Relaxed surfaces of Mg2Co3Si (P63/mmc)

Miller indices refer to the conventional cell with roughly a = 4.9 Å, c = 7.7 Å. A slab's termination, or an adsorbate's site, needn't be the most stable one. Unless it was free, the lattice is the bulk crystal's, which may come from another functional.

A (0001) slab (24 Co, 16 Mg and 8 Si atoms), relaxed in r2SCAN:
48
Lattice="4.8724 0 0 0 8.4392 0 0 0 29.7558" pbc="T T F"
Si 0 8.419 7.397
Mg 2.436 1.42 7.738
Mg 0 5.606 7.772
Co 0 1.515 9.095
Co 1.221 3.531 9.146
Co 3.651 3.531 9.146
Co 1.296 7.669 9.126
Co 3.576 7.669 9.126
Co 2.436 5.602 9.164
Mg 2.436 1.406 10.538
Mg 0 5.626 10.568
Si 0 0.015 10.923
Si 2.436 4.21 11.074
Mg 0 2.795 11.536
Mg 2.436 7.04 11.534
Co 1.239 0.71 12.938
Co 3.634 0.71 12.938
Co 0 7.014 12.941
Co 2.436 2.758 12.956
Co 1.177 4.941 12.958
Co 3.695 4.941 12.958
Mg 0 2.812 14.383
Mg 2.436 7.034 14.379
Si 2.436 4.224 14.863
Si 0 8.435 14.892
Mg 2.436 1.408 15.373
Mg 0 5.625 15.377
Co 0 1.462 16.8
Co 1.197 3.51 16.818
Co 3.675 3.51 16.818
Co 2.436 5.645 16.815
Co 1.259 7.717 16.798
Co 3.613 7.717 16.798
Mg 2.436 1.424 18.22
Mg 0 5.619 18.222
Si 0 0.009 18.682
Si 2.436 4.204 18.833
Mg 0 2.814 19.218
Mg 2.436 7.033 19.187
Co 1.215 0.689 20.61
Co 3.657 0.689 20.61
Co 1.14 4.989 20.629
Co 3.732 4.989 20.629
Co 0 7.056 20.592
Co 2.436 2.705 20.661
Mg 0 2.8 22.018
Mg 2.436 7.052 21.983
Si 2.436 4.24 22.359

A (0001) slab (12 Co, 8 Mg and 4 Si atoms, net moment 0.7 μB), relaxed in r2SCAN with the first 9 atoms held:
24
Lattice="4.8724 0 0 -2.4362 4.2196 0 0 0 29.2594" pbc="T T F"
Co 1.249 0.721 12.948
Co 3.623 0.721 12.948
Co 2.436 2.777 12.948
Mg 0 2.813 14.382
Si 0 0 14.878
Mg 2.436 1.407 15.374
Co 0 1.442 16.807
Co -1.187 3.498 16.807
Co 1.187 3.498 16.807
Si 0 0 7.404
Mg 2.436 1.407 7.684
Co 0 1.479 9.151
Co -1.155 3.48 9.151
Co 1.155 3.48 9.151
Mg 2.436 1.407 10.551
Si 0 0 10.985
Mg 0 2.813 11.545
Mg 2.436 1.407 18.227
Si 0 0 18.729
Mg 0 2.813 19.201
Co 1.225 0.707 20.638
Co 3.647 0.707 20.638
Co 2.436 2.805 20.638
Mg 0 2.813 21.971

A (10-12) slab (24 Co, 16 Mg and 8 Si atoms), relaxed in r2SCAN:
48
Lattice="4.8724 0 0 0 11.4362 0 0 0 25.494" pbc="T T F"
Mg 0 2.844 7.284
Co 1.195 0.354 7.684
Co 3.678 0.354 7.684
Mg 2.436 9.3 7.867
Co 0 5.502 8.172
Si 2.436 2.161 8.503
Si 0 7.821 8.458
Co 0 10.171 8.867
Mg 2.436 6.423 9.011
Co 1.203 3.966 9.383
Co 3.669 3.966 9.383
Mg 0 1.404 9.85
Mg 2.436 11.125 10.031
Co 1.256 8.561 10.378
Co 3.616 8.561 10.378
Mg 0 6.091 10.762
Co 2.436 2.321 10.896
Si 2.436 4.679 11.307
Si 0 10.384 11.274
Co 2.436 7.061 11.786
Mg 0 3.339 11.904
Co 1.238 0.8 12.269
Co 3.635 0.8 12.269
Mg 2.436 9.702 12.621
Mg 0 8.018 12.873
Co 1.199 5.484 13.226
Co 3.674 5.484 13.226
Mg 2.436 2.945 13.59
Co 0 10.66 13.708
Si 0 1.605 14.187
Si 2.436 7.336 14.22
Co 0 3.964 14.598
Mg 2.436 0.194 14.732
Co 1.18 9.159 15.116
Co 3.693 9.159 15.116
Mg 0 6.596 15.464
Mg 2.436 4.88 15.644
Co 1.233 2.318 16.111
Co 3.64 2.318 16.111
Mg 0 11.297 16.483
Co 2.436 7.55 16.627
Si 0 4.123 16.992
Si 2.436 9.899 17.036
Co 2.436 0.783 17.322
Mg 0 8.42 17.627
Co 1.242 5.93 17.81
Co 3.631 5.93 17.81
Mg 2.436 3.44 18.21

A (10-10) slab (18 Co, 12 Mg and 6 Si atoms), relaxed in r2SCAN:
36
Lattice="4.8724 0 0 0 7.7179 0 0 0 25.6439" pbc="T T F"
Mg 0 4.241 7.122
Mg 0 7.336 7.122
Co 2.436 5.788 7.263
Co 1.143 1.929 8.075
Co 3.729 1.929 8.075
Si 2.436 0.036 8.409
Si 2.436 3.823 8.409
Co 1.19 5.788 9.291
Co 3.682 5.788 9.291
Mg 0 0.481 10.03
Mg 0 3.378 10.03
Co 2.436 1.929 10.08
Co 0 5.788 11.346
Mg 2.436 4.356 11.406
Mg 2.436 7.22 11.406
Co 1.25 1.929 12.138
Co 3.623 1.929 12.138
Si 0 0 12.822
Si 0 3.859 12.822
Co 1.25 5.788 13.506
Co 3.623 5.788 13.506
Mg 2.436 0.497 14.238
Mg 2.436 3.362 14.238
Co 0 1.929 14.298
Mg 0 4.34 15.614
Co 2.436 5.788 15.564
Mg 0 7.237 15.614
Co 1.19 1.929 16.353
Co 3.682 1.929 16.353
Si 2.436 3.896 17.235
Si 2.436 7.681 17.235
Co 1.143 5.788 17.569
Co 3.729 5.788 17.569
Co 2.436 1.929 18.381
Mg 0 0.382 18.522
Mg 0 3.477 18.522

A (10-11) slab (36 Co, 24 Mg and 12 Si atoms), relaxed in r2SCAN:
72
Lattice="4.8724 0 0 0 17.5922 0 0 0 25.4271" pbc="T T F"
Si 0 3.319 7.392
Co 0 1.064 7.669
Mg 2.436 6.974 7.665
Co 2.436 9.786 7.654
Mg 0 15.79 7.65
Mg 2.436 2.28 8.053
Mg 0 11.154 8.099
Co 1.246 4.759 8.711
Co 3.627 4.759 8.711
Co 1.246 13.571 8.78
Co 3.626 13.571 8.78
Si 2.436 15.57 9.018
Si 0 6.733 9.072
Co 1.19 8.809 9.244
Co 3.683 8.809 9.244
Co 1.211 17.58 9.286
Co 3.661 17.58 9.286
Mg 2.436 11.294 9.845
Mg 0 2.443 9.94
Co 2.436 3.745 10.51
Mg 2.436 6.54 10.513
Co 0 12.572 10.472
Mg 0 15.338 10.527
Si 0 10.153 10.845
Si 2.436 1.332 10.862
Co 0 7.769 11.223
Co 2.436 16.554 11.238
Mg 0 4.987 11.257
Mg 2.436 13.785 11.272
Mg 2.436 9.058 11.827
Mg 0 0.241 11.871
Co 1.198 2.709 12.406
Co 3.675 2.709 12.406
Co 1.244 11.506 12.394
Co 3.628 11.506 12.394
Si 2.436 4.748 12.714
Si 0 13.544 12.714
Co 1.198 6.786 13.021
Co 3.675 6.786 13.021
Co 1.245 15.582 13.034
Co 3.628 15.582 13.034
Mg 2.436 0.437 13.6
Mg 0 9.255 13.557
Co 0 1.727 14.204
Mg 0 4.509 14.17
Co 2.436 10.533 14.189
Mg 2.436 13.303 14.155
Si 2.436 8.164 14.566
Si 0 16.935 14.582
Mg 2.436 2.955 14.914
Co 2.436 5.75 14.917
Mg 0 11.749 14.9
Co 0 14.516 14.955
Mg 0 7.053 15.487
Mg 2.436 15.794 15.582
Co 1.211 9.508 16.141
Co 3.661 9.508 16.141
Co 1.189 0.686 16.183
Co 3.683 0.686 16.183
Si 0 2.762 16.355
Si 2.436 11.517 16.409
Co 1.246 13.516 16.647
Co 3.626 13.516 16.647
Co 1.246 4.737 16.716
Co 3.627 4.737 16.716
Mg 0 15.934 17.328
Mg 2.436 7.215 17.375
Mg 2.436 2.522 17.762
Co 0 8.432 17.758
Mg 0 11.297 17.777
Co 2.436 17.302 17.773
Si 0 6.176 18.035

A (10-13) slab (30 Co, 20 Mg and 10 Si atoms, net moment 0.7 μB), relaxed in r2SCAN with the first 20 atoms held:
60
Lattice="4.8724 0 0 2.4362 14.826 0 0 0 25.1012" pbc="T T F"
Mg 2.436 10.281 10.513
Co 3.623 12.843 10.629
Co 6.121 12.843 10.629
Mg 2.436 0.55 10.763
Co 4.872 4.245 11.351
Si 2.436 7.62 11.553
Co 4.872 10.996 11.755
Mg 2.436 14.691 12.343
Co 1.249 2.397 12.478
Co 3.623 2.397 12.478
Mg 2.436 4.96 12.594
Mg 4.872 6.678 12.709
Si 4.872 13.232 12.651
Co 3.685 9.241 12.825
Co 6.059 9.241 12.825
Mg 2.436 11.773 12.96
Co 2.436 0.642 13.548
Si 4.872 4.018 13.75
Co 2.436 7.393 13.951
Mg 4.872 11.089 14.54
Si 4.872 0.095 7.374
Co 2.436 3.446 7.507
Mg 4.872 7.199 7.932
Co 3.672 9.647 8.228
Co 6.073 9.647 8.228
Mg 2.436 12.169 8.186
Si 2.436 5.654 8.255
Mg 4.872 14.069 8.275
Co 1.227 1.72 8.444
Co 3.645 1.72 8.444
Mg 4.872 4.167 8.524
Co 2.436 7.872 9.105
Si 4.872 11.308 9.313
Co 2.436 14.589 9.646
Mg 2.436 3.489 10.166
Co 1.177 6.005 10.273
Co 3.695 6.005 10.273
Si 4.872 1.976 10.436
Mg 4.872 8.561 10.431
Co 3.621 13.605 14.701
Co 6.123 13.605 14.701
Mg 4.872 1.358 14.754
Si 2.436 9.631 14.806
Mg 2.436 3.092 14.872
Co 1.253 5.644 15.03
Co 3.62 5.644 15.03
Mg 4.872 8.131 15.113
Co 2.436 11.834 15.813
Si 2.436 0.358 15.974
Co 4.872 3.781 16.193
Mg 2.436 7.485 16.763
Co 3.651 9.97 16.771
Co 6.093 9.97 16.771
Mg 4.872 12.387 17.006
Mg 2.436 14.353 17.042
Co 1.24 2.013 17.069
Co 3.632 2.013 17.069
Si 4.872 6.007 17.073
Mg 2.436 4.457 17.372
Co 4.872 8.247 17.761

A (20-23) slab (42 Co, 28 Mg and 14 Si atoms, net moment 0.9 μB), relaxed in r2SCAN with the first 36 atoms held:
84
Lattice="4.8724 0 0 2.4362 19.9627 0 0 0 26.1764" pbc="T T F"
Co 2.436 3.869 10.901
Co 3.623 13.885 10.86
Co 6.121 13.885 10.86
Si 2.436 6.276 11.009
Co 2.436 8.682 11.118
Co 3.685 18.63 11.159
Co 6.059 18.63 11.159
Mg 2.436 11.427 11.596
Si 4.872 0.616 11.825
Mg 4.872 5 11.782
Mg 2.436 16.195 11.868
Mg 4.872 9.768 12.054
Co 1.249 2.566 12.491
Co 3.623 2.566 12.491
Co 4.872 12.513 12.533
Si 4.872 14.919 12.641
Co 4.872 17.326 12.749
Co 1.187 7.311 12.791
Co 3.685 7.311 12.791
Mg 2.436 0.108 13.227
Mg 2.436 13.644 13.414
Mg 2.436 4.876 13.499
Si 2.436 9.26 13.456
Mg 2.436 18.411 13.685
Co 3.685 11.209 14.122
Co 6.059 11.209 14.122
Co 4.872 1.194 14.164
Si 4.872 3.6 14.272
Co 4.872 6.007 14.38
Co 3.623 15.954 14.422
Co 6.121 15.954 14.422
Mg 4.872 8.752 14.859
Mg 2.436 2.324 15.045
Mg 4.872 13.519 15.131
Si 4.872 17.903 15.088
Mg 2.436 7.092 15.317
Mg 4.872 3.843 7.272
Co 4.873 6.615 7.792
Si 4.872 8.902 7.865
Co 1.198 1.44 8.034
Co 3.673 1.441 8.033
Co 4.872 11.267 7.996
Mg 2.436 7.707 8.417
Mg 4.874 14.048 8.38
Si 2.435 3.349 8.56
Mg 4.873 18.979 8.564
Mg 2.437 12.414 8.716
Co 1.212 5.266 9.191
Co 3.659 5.265 9.191
Co 2.437 15.249 9.336
Co 0 0.001 9.44
Si 2.436 17.564 9.387
Co 1.275 9.989 9.536
Co 3.598 9.989 9.536
Mg 4.872 2.797 10.016
Si 4.873 11.91 10.229
Mg 4.872 16.333 10.186
Mg 4.872 7.543 10.274
Mg 2.436 1.134 10.452
Co 2.439 9.798 15.84
Co 3.617 19.859 15.76
Co 6.122 19.864 15.752
Si 2.424 12.211 15.896
Co 2.438 14.638 16.006
Co 1.228 4.63 16.099
Co 3.646 4.631 16.098
Mg 2.432 17.385 16.445
Si 4.872 6.568 16.748
Mg 4.872 10.963 16.705
Mg 4.874 2.239 16.798
Mg 4.864 15.685 16.98
Co 1.194 8.496 17.316
Co 3.677 8.5 17.317
Si 2.446 0.935 17.545
Co 2.438 3.281 17.515
Co 4.874 18.486 17.474
Co 3.684 13.284 17.607
Co 6.055 13.284 17.615
Mg 2.437 6.085 18.033
Mg 2.436 10.828 18.35
Mg 2.446 19.54 18.319
Si 2.42 15.153 18.379
Co 3.615 17.134 18.89
Co 6.107 17.103 18.897

A (11-22) slab (36 Co, 24 Mg and 12 Si atoms), relaxed in r2SCAN:
72
Lattice="8.4392 0 0 0 9.1272 0 0 0 26.6801" pbc="T T F"
Co 2.832 0.264 7.325
Mg 7.022 1.495 7.905
Mg 5.657 6.156 7.876
Si 4.254 1.977 8.168
Si 8.366 6.55 8.242
Co 3.572 4.211 8.29
Co 7.754 4.315 8.331
Mg 2.791 6.895 8.339
Co 0.804 8.764 8.279
Co 4.827 8.866 8.323
Mg 1.403 2.368 8.372
Co 5.709 3.609 9.12
Co 6.963 8.181 9.179
Mg 2.805 0.237 10.044
Mg 1.409 4.815 9.994
Si 8.413 0.646 10.248
Co 7.769 2.975 10.192
Co 4.942 7.543 10.217
Co 3.466 2.932 10.258
Si 4.252 5.225 10.25
Co 0.759 7.487 10.295
Mg 5.627 1.113 10.52
Mg 7.038 5.666 10.535
Co 1.438 2.29 11.285
Co 2.802 6.849 11.287
Mg 5.634 3.511 12.039
Mg 7.028 8.079 12.045
Co 7.718 1.632 12.326
Co 3.488 1.658 12.29
Si 8.429 3.924 12.31
Co 0.737 6.217 12.296
Co 4.949 6.182 12.334
Si 4.233 8.484 12.32
Mg 2.821 4.339 12.578
Mg 1.397 8.907 12.588
Co 5.654 0.998 13.336
Co 7.004 5.551 13.345
Mg 1.399 2.211 14.102
Mg 2.823 6.77 14.093
Co 7.709 0.368 14.346
Co 3.482 0.333 14.384
Si 4.23 2.626 14.371
Co 0.732 4.892 14.39
Co 4.941 4.918 14.355
Si 8.426 7.193 14.361
Mg 7.025 3.039 14.642
Mg 5.631 7.598 14.635
Co 2.781 4.26 15.395
Co 1.418 8.828 15.393
Mg 5.621 0.884 16.145
Mg 7.032 5.437 16.16
Si 8.407 1.325 16.429
Co 0.754 3.618 16.423
Si 4.246 5.904 16.432
Co 3.461 8.191 16.385
Co 4.89 3.575 16.489
Co 7.717 8.134 16.463
Mg 1.415 6.313 16.636
Mg 2.81 1.735 16.686
Co 5.696 7.496 17.501
Co 6.951 2.941 17.559
Co 4.905 2.235 18.35
Mg 2.817 4.181 18.308
Mg 1.429 8.783 18.341
Si 4.293 0 18.438
Co 0.646 2.338 18.391
Co 7.832 6.811 18.357
Co 3.416 6.913 18.401
Si 8.405 4.573 18.513
Mg 7.001 0.394 18.804
Mg 5.637 5.055 18.775
Co 1.389 6.286 19.355

A (11-23) slab (36 Co, 24 Mg and 12 Si atoms, net moment 0.6 μB), relaxed in r2SCAN with the first 29 atoms held:
72
Lattice="8.4392 0 0 4.2196 10.6292 0 0 0 24.911" pbc="T T F"
Mg 7.033 4.289 10.597
Co 1.442 0.853 10.698
Co 9.16 6.146 10.72
Co 4.941 6.189 10.675
Mg 11.252 8.046 10.799
Si 8.439 8.406 11.14
Mg 5.626 8.766 11.481
Co 3.498 0.037 11.56
Co 2.777 5.33 11.582
Co 11.938 10.623 11.605
Mg 5.626 1.893 11.683
Si 8.439 2.254 12.025
Mg 2.813 2.614 12.366
Co 9.16 4.514 12.444
Co 4.941 4.471 12.489
Co 9.882 9.807 12.467
Mg 7.033 6.37 12.568
Si 4.22 6.731 12.909
Mg 9.846 7.091 13.25
Co 11.938 8.991 13.329
Co 6.997 3.655 13.351
Co 7.718 8.948 13.374
Mg 1.407 0.218 13.452
Si 4.22 0.579 13.793
Mg 7.033 0.939 14.135
Co 4.941 2.839 14.213
Co 5.662 8.132 14.236
Co 9.16 2.796 14.258
Mg 2.813 4.695 14.337
Mg 6.934 0.866 7.312
Co 9.81 4.115 7.284
Co 9.236 9.589 7.338
Si 4.228 1.097 7.657
Mg 1.432 1.54 7.946
Co 3.413 3.329 8.119
Mg 5.65 5.217 8.117
Co 7.825 3.403 8.169
Co 11.226 8.794 8.216
Si 8.426 5.666 8.436
Mg 2.796 6.029 8.667
Co 5.66 2.564 8.889
Co 9.179 7.846 8.924
Co 4.83 7.844 9.023
Mg 7.047 9.614 9.005
Si 4.271 10.12 9.352
Co 3.468 1.669 9.846
Co 7.719 1.743 9.766
Co 7.001 6.993 9.769
Mg 9.847 10.472 9.783
Mg 9.853 3.604 9.977
Si 4.234 3.927 10.254
Si 8.459 5.055 14.682
Mg 5.626 5.356 14.985
Co 2.769 1.974 15.135
Co 7.676 7.311 15.112
Mg 9.849 9.156 15.149
Co 3.544 7.243 15.192
Si 4.266 9.507 15.569
Co 0.605 1.145 15.901
Mg 7.042 10.008 15.934
Co 4.959 1.175 16.017
Co 9.913 6.427 16.064
Mg 6.984 2.975 16.282
Si 4.15 3.362 16.437
Co 7.009 0.218 16.718
Mg 9.869 3.695 16.829
Co 3.535 5.575 16.763
Co 7.777 5.682 16.809
Mg 5.65 7.39 16.962
Si 8.455 7.927 17.271
Mg 11.168 8.175 17.615
Co 9.238 10.056 17.588
